Relaxed surfaces of TiVO4 (C2/m)

Miller indices refer to the conventional cell with roughly a = 12.2 Å, b = 3.7 Å, c = 6.4 Å, beta = 107.0°. A slab's termination, or an adsorbate's site, needn't be the most stable one. Unless it was free, the lattice is the bulk crystal's, which may come from another functional.

A (001) slab (32 O, 8 Ti and 8 V atoms, net moment 8 μB), relaxed in r2SCAN+U with the first 14 atoms held:
48
Lattice="1.8704 6.1013 0 -7.4815 0 0 0 0 25.467" pbc="T T F"
O -3.748 0.99 6.133
O -0.007 0.99 6.133
O -3.747 4.797 6.218
O -0.006 4.797 6.217
O -5.618 3.219 6.375
O -1.877 3.219 6.375
Ti -3.746 2.7 6.609
Ti -0.006 2.7 6.608
V -5.619 5.221 6.651
V -1.878 5.221 6.651
O -5.618 5.376 8.324
O -1.876 5.376 8.324
O -3.747 2.58 8.497
O -0.006 2.58 8.497
V -3.745 2.842 10.165
V -0.004 2.842 10.165
O -3.744 4.786 10.204
O -0.003 4.786 10.204
Ti -5.614 5.268 10.245
Ti -1.873 5.268 10.245
O -5.615 3.187 10.601
O -1.874 3.187 10.6
O -3.741 0.949 10.688
O 0 0.949 10.687
O -5.619 5.159 12.284
O -1.878 5.159 12.284
O -3.746 2.921 12.37
O -0.005 2.921 12.37
Ti -3.747 0.84 12.726
Ti -0.006 0.84 12.727
O -5.616 1.322 12.767
O -1.875 1.322 12.766
V -5.617 3.266 12.806
V -1.876 3.266 12.806
O -5.618 3.528 14.474
O -1.878 3.527 14.475
O -3.735 0.732 14.647
O 0.005 0.732 14.647
V -3.734 0.887 16.32
V 0.007 0.887 16.32
Ti -5.606 3.408 16.363
Ti -1.866 3.407 16.363
O -3.736 2.889 16.596
O 0.004 2.889 16.596
O -5.606 1.311 16.753
O -1.865 1.311 16.754
O -5.604 5.118 16.838
O -1.864 5.118 16.838

A (001) slab with O added as an adsorbate (33 O, 8 Ti and 8 V atoms, net moment 6 μB), relaxed in r2SCAN+U with the first 14 atoms held:
49
Lattice="1.8704 6.1013 0 -7.4815 0 0 0 0 25.467" pbc="T T F"
O -3.748 0.99 6.133
O -0.007 0.99 6.133
O -3.747 4.797 6.218
O -0.006 4.797 6.217
O -5.618 3.219 6.375
O -1.877 3.219 6.375
Ti -3.746 2.7 6.609
Ti -0.006 2.7 6.608
V -5.619 5.221 6.651
V -1.878 5.221 6.651
O -5.618 5.376 8.324
O -1.876 5.376 8.324
O -3.747 2.58 8.497
O -0.006 2.58 8.497
V -3.729 2.842 10.168
V -0.018 2.852 10.165
O -3.751 4.79 10.205
O -0.001 4.792 10.204
Ti -5.61 5.233 10.241
Ti -1.875 5.233 10.242
O -1.875 3.2 10.507
O -5.617 3.185 10.612
O -3.741 0.944 10.683
O 0.001 0.941 10.678
O -5.618 5.159 12.288
O -1.876 5.16 12.28
O -3.749 2.926 12.365
O 0 2.927 12.365
Ti -0.025 0.862 12.639
Ti -3.727 0.852 12.666
O -5.615 1.321 12.811
O -1.867 1.307 12.778
V -5.613 3.254 12.807
V -1.878 3.3 12.955
O -5.616 3.53 14.509
O -1.886 3.523 14.542
O -3.678 0.726 14.632
O -0.063 0.713 14.637
V 0.002 0.825 16.267
V -3.66 0.876 16.28
Ti -5.633 3.301 16.344
O -5.656 1.276 16.461
O -1.853 1.272 16.638
O 0.075 2.851 16.711
O -3.852 2.815 16.756
O -5.603 5.282 16.77
O -1.895 5.431 16.863
Ti -1.878 3.333 17.104
O -1.86 3.311 18.707

A (001) slab with O added as an adsorbate (33 O, 8 Ti and 8 V atoms, net moment 6 μB), relaxed in r2SCAN+U with the first 14 atoms held:
49
Lattice="1.8704 6.1013 0 -7.4815 0 0 0 0 25.467" pbc="T T F"
O -3.748 0.99 6.133
O -0.007 0.99 6.133
O -3.747 4.797 6.218
O -0.006 4.797 6.217
O -5.618 3.219 6.375
O -1.877 3.219 6.375
Ti -3.746 2.7 6.609
Ti -0.006 2.7 6.608
V -5.619 5.221 6.651
V -1.878 5.221 6.651
O -5.618 5.376 8.324
O -1.876 5.376 8.324
O -3.747 2.58 8.497
O -0.006 2.58 8.497
V -3.734 2.842 10.166
V -0.02 2.852 10.164
O -3.753 4.789 10.199
O -0.001 4.79 10.199
Ti -5.616 5.242 10.241
Ti -1.88 5.238 10.244
O -1.877 3.199 10.52
O -5.618 3.184 10.619
O -3.746 0.949 10.687
O -0.009 0.947 10.686
O -5.618 5.161 12.289
O -1.88 5.161 12.274
O -3.749 2.931 12.376
O -0.002 2.934 12.373
Ti -0.026 0.863 12.649
Ti -3.727 0.855 12.669
O -5.623 1.327 12.81
O -1.874 1.31 12.796
V -5.615 3.258 12.812
V -1.876 3.305 12.958
O -5.601 3.533 14.516
O -1.867 3.527 14.547
O -3.713 0.71 14.629
O -0.05 0.717 14.648
V -0.09 0.829 16.28
V -3.807 0.857 16.275
Ti -5.592 3.344 16.353
O -5.601 1.246 16.502
O -1.816 1.246 16.626
O -3.817 2.838 16.721
O 0.118 2.815 16.712
O -5.602 5.262 16.788
O -1.871 5.412 16.866
Ti -1.845 3.325 17.075
O -1.84 3.292 18.679

A (001) slab (32 O, 8 Ti and 8 V atoms, net moment 8 μB), relaxed in r2SCAN+U with the first 14 atoms held:
48
Lattice="1.8704 6.1013 0 -7.4815 0 0 0 0 25.467" pbc="T T F"
O -3.748 0.99 6.133
O -0.007 0.99 6.133
O -3.747 4.797 6.218
O -0.006 4.797 6.217
O -5.618 3.219 6.375
O -1.877 3.219 6.375
Ti -3.746 2.7 6.609
Ti -0.006 2.7 6.608
V -5.619 5.221 6.651
V -1.878 5.221 6.651
O -5.618 5.376 8.324
O -1.876 5.376 8.324
O -3.747 2.58 8.497
O -0.006 2.58 8.497
V -0.006 2.846 10.166
V -3.746 2.851 10.163
O -3.744 4.795 10.201
O -0.008 4.786 10.207
Ti -5.617 5.252 10.246
Ti -1.878 5.281 10.249
O -5.616 3.187 10.588
O -1.877 3.199 10.591
O -0.017 0.942 10.692
O -3.729 0.965 10.687
O -5.607 5.143 12.283
O -1.891 5.203 12.284
O -3.761 2.908 12.363
O 0.01 2.897 12.353
Ti -0.029 0.833 12.69
Ti -3.719 0.862 12.714
V -1.872 3.3 12.734
O -5.622 1.318 12.798
V -5.619 3.237 12.821
O -1.868 1.237 12.862
O -5.627 3.535 14.507
O -1.861 3.502 14.613
O -3.799 0.714 14.691
O 0.052 0.724 14.683
V -3.773 0.811 16.339
V 0.013 0.896 16.314
Ti -1.891 3.335 16.319
Ti -5.599 3.443 16.379
O -1.951 1.313 16.647
O -5.526 1.277 16.73
O 0.016 2.841 16.695
O -3.757 2.968 16.671
O -5.647 5.146 16.876
O -1.846 5.285 16.854

A (001) slab with O2H added as an adsorbate (1 H, 34 O, 8 Ti and 8 V atoms, net moment 7 μB), relaxed in r2SCAN+U with the first 14 atoms held:
51
Lattice="1.8704 6.1013 0 -7.4815 0 0 0 0 25.467" pbc="T T F"
O -3.748 0.99 6.133
O -0.007 0.99 6.133
O -3.747 4.797 6.218
O -0.006 4.797 6.217
O -5.618 3.219 6.375
O -1.877 3.219 6.375
Ti -3.746 2.7 6.609
Ti -0.006 2.7 6.608
V -5.619 5.221 6.651
V -1.878 5.221 6.651
O -5.618 5.376 8.324
O -1.876 5.376 8.324
O -3.747 2.58 8.497
O -0.006 2.58 8.497
V -3.731 2.843 10.167
V -0.017 2.85 10.164
O -3.751 4.791 10.205
O -0.003 4.789 10.202
Ti -5.614 5.247 10.241
Ti -1.873 5.232 10.243
O -1.875 3.199 10.529
O -5.617 3.186 10.608
O -3.727 0.94 10.688
O -0.019 0.948 10.678
O -1.874 5.149 12.292
O -5.623 5.166 12.273
O -3.733 2.926 12.373
O -0.015 2.926 12.373
Ti -3.737 0.847 12.67
Ti -0.018 0.859 12.662
O -5.616 1.326 12.752
O -1.873 1.31 12.824
V -5.614 3.261 12.786
V -1.876 3.286 12.955
O -5.605 3.551 14.459
O -3.8 0.711 14.631
O 0.037 0.686 14.633
O -1.86 3.504 14.576
V -3.804 0.812 16.282
V 0.001 0.872 16.266
Ti -5.603 3.425 16.33
O -1.951 1.299 16.605
O 0.034 2.811 16.555
O -3.784 2.919 16.597
O -5.547 1.253 16.67
Ti -1.883 3.265 16.733
O -5.651 5.121 16.833
O -1.895 5.298 16.789
O -1.705 3.274 18.585
O -1.051 2.133 19.144
H -0.641 2.54 19.919

A (001) slab with O2H added as an adsorbate (1 H, 34 O, 8 Ti and 8 V atoms, net moment 7 μB), relaxed in r2SCAN+U with the first 14 atoms held:
51
Lattice="1.8704 6.1013 0 -7.4815 0 0 0 0 25.467" pbc="T T F"
O -3.748 0.99 6.133
O -0.007 0.99 6.133
O -3.747 4.797 6.218
O -0.006 4.797 6.217
O -5.618 3.219 6.375
O -1.877 3.219 6.375
Ti -3.746 2.7 6.609
Ti -0.006 2.7 6.608
V -5.619 5.221 6.651
V -1.878 5.221 6.651
O -5.618 5.376 8.324
O -1.876 5.376 8.324
O -3.747 2.58 8.497
O -0.006 2.58 8.497
V -3.724 2.841 10.165
V -0.022 2.85 10.165
O -3.748 4.791 10.208
O -0.004 4.788 10.202
Ti -5.613 5.251 10.237
Ti -1.872 5.25 10.25
O -1.878 3.202 10.539
O -5.613 3.183 10.611
O -3.71 0.947 10.701
O -0.026 0.944 10.67
O -0.023 2.916 12.345
O -5.618 5.163 12.267
O -1.872 5.154 12.297
O -3.729 2.927 12.401
Ti -3.731 0.844 12.717
Ti -0.016 0.854 12.663
O -5.608 1.335 12.722
V -5.621 3.253 12.752
O -1.867 1.308 12.855
V -1.869 3.288 12.945
O -5.738 3.553 14.436
O 0.15 0.672 14.599
O -1.82 3.531 14.565
O -3.826 0.691 14.661
V -0.037 0.801 16.242
V -3.794 0.942 16.312
O -3.791 2.931 16.331
Ti -5.654 3.361 16.266
O -1.723 1.138 16.398
O 0.005 2.921 16.619
O -5.659 1.377 16.663
Ti -1.902 3.465 16.672
O -5.554 5.232 16.786
O -1.887 5.212 16.935
O -3.203 1.653 18.446
O -2.304 2.784 18.435
H -2.656 0.982 18.881

A (001) slab with O2H added as an adsorbate (1 H, 34 O, 8 Ti and 8 V atoms, net moment 7 μB), relaxed in r2SCAN+U with the first 14 atoms held:
51
Lattice="1.8704 6.1013 0 -7.4815 0 0 0 0 25.467" pbc="T T F"
O -3.748 0.99 6.133
O -0.007 0.99 6.133
O -3.747 4.797 6.218
O -0.006 4.797 6.217
O -5.618 3.219 6.375
O -1.877 3.219 6.375
Ti -3.746 2.7 6.609
Ti -0.006 2.7 6.608
V -5.619 5.221 6.651
V -1.878 5.221 6.651
O -5.618 5.376 8.324
O -1.876 5.376 8.324
O -3.747 2.58 8.497
O -0.006 2.58 8.497
V -3.73 2.844 10.165
V -0.016 2.851 10.165
O -3.75 4.792 10.205
O -0.002 4.791 10.202
Ti -5.613 5.244 10.238
Ti -1.872 5.234 10.245
O -1.877 3.2 10.528
O -5.614 3.188 10.606
O -3.723 0.944 10.691
O -0.018 0.945 10.675
O -5.617 5.167 12.277
O -1.875 5.15 12.289
O -3.733 2.93 12.39
O -0.015 2.925 12.353
Ti -3.736 0.848 12.675
Ti -0.016 0.861 12.653
O -5.613 1.329 12.744
O -1.871 1.305 12.828
V -5.618 3.262 12.792
V -1.87 3.286 12.951
O -5.682 3.547 14.465
O -3.809 0.686 14.634
O 0.075 0.732 14.631
O -1.818 3.504 14.567
V -3.775 0.8 16.286
V 0.025 0.89 16.265
Ti -5.614 3.437 16.339
O -3.765 2.974 16.475
O -1.934 1.29 16.568
O -5.515 1.272 16.686
O 0.039 2.821 16.666
Ti -1.924 3.263 16.741
O -5.643 5.143 16.825
O -1.822 5.292 16.793
O -2.081 3.161 18.594
O -3.084 2.251 19.051
H -2.628 1.856 19.809

A (001) slab with O2H added as an adsorbate (1 H, 34 O, 8 Ti and 8 V atoms, net moment 7 μB), relaxed in r2SCAN+U with the first 14 atoms held:
51
Lattice="1.8704 6.1013 0 -7.4815 0 0 0 0 25.467" pbc="T T F"
O -3.748 0.99 6.133
O -0.007 0.99 6.133
O -3.747 4.797 6.218
O -0.006 4.797 6.217
O -5.618 3.219 6.375
O -1.877 3.219 6.375
Ti -3.746 2.7 6.609
Ti -0.006 2.7 6.608
V -5.619 5.221 6.651
V -1.878 5.221 6.651
O -5.618 5.376 8.324
O -1.876 5.376 8.324
O -3.747 2.58 8.497
O -0.006 2.58 8.497
V -3.757 2.85 10.164
V 0.011 2.844 10.167
O -3.743 4.789 10.201
O -0.01 4.792 10.205
Ti -5.614 5.232 10.245
Ti -1.873 5.243 10.241
O -5.616 3.199 10.526
O -1.875 3.188 10.607
O -3.76 0.946 10.676
O 0.017 0.942 10.682
O -5.614 5.15 12.288
O -1.882 5.163 12.278
O -3.755 2.932 12.375
O 0.008 2.931 12.378
Ti -3.758 0.861 12.655
Ti 0.005 0.852 12.667
O -1.876 1.329 12.737
O -5.611 1.316 12.819
V -1.874 3.261 12.8
V -5.616 3.29 12.963
O -1.875 3.524 14.48
O -3.69 0.694 14.625
O -0.062 0.728 14.61
O -5.602 3.51 14.584
V -0.04 0.804 16.267
V -3.727 0.86 16.257
Ti -1.875 3.409 16.357
O -5.684 1.266 16.595
O -3.713 2.794 16.616
O -0.026 2.912 16.629
O -1.796 1.246 16.669
O -5.598 5.298 16.747
Ti -5.643 3.255 16.751
O -1.906 5.111 16.823
O -5.674 3.325 18.605
O -4.494 3.936 19.136
H -4.892 4.56 19.76

A (001) slab with O2H added as an adsorbate (1 H, 34 O, 8 Ti and 8 V atoms, net moment 7 μB), relaxed in r2SCAN+U with the first 14 atoms held:
51
Lattice="1.8704 6.1013 0 -7.4815 0 0 0 0 25.467" pbc="T T F"
O -3.748 0.99 6.133
O -0.007 0.99 6.133
O -3.747 4.797 6.218
O -0.006 4.797 6.217
O -5.618 3.219 6.375
O -1.877 3.219 6.375
Ti -3.746 2.7 6.609
Ti -0.006 2.7 6.608
V -5.619 5.221 6.651
V -1.878 5.221 6.651
O -5.618 5.376 8.324
O -1.876 5.376 8.324
O -3.747 2.58 8.497
O -0.006 2.58 8.497
V 0.012 2.844 10.167
V -3.758 2.851 10.164
O -3.742 4.791 10.201
O -0.011 4.792 10.204
Ti -5.613 5.224 10.244
Ti -1.872 5.244 10.241
O -5.616 3.201 10.516
O -1.875 3.185 10.61
O -3.756 0.948 10.676
O 0.015 0.939 10.685
O -5.615 5.147 12.293
O -1.882 5.167 12.272
O -3.757 2.931 12.376
O 0.01 2.932 12.377
Ti 0.007 0.85 12.656
Ti -3.761 0.864 12.653
O -5.612 1.315 12.816
O -1.873 1.328 12.757
V -1.874 3.263 12.79
V -5.617 3.29 12.985
O -1.882 3.55 14.466
O -3.716 0.678 14.624
O -0.02 0.707 14.619
O -5.604 3.496 14.604
V -0.04 0.834 16.263
V -3.733 0.861 16.254
Ti -1.854 3.414 16.334
O -1.793 1.239 16.642
O -3.694 2.784 16.609
O -0.029 2.893 16.554
O -5.662 1.297 16.659
Ti -5.61 3.276 16.848
O -1.91 5.109 16.843
O -5.593 5.326 16.8
O -6.117 3.321 18.642
O -4.778 3.828 18.841
H -4.934 4.788 18.884
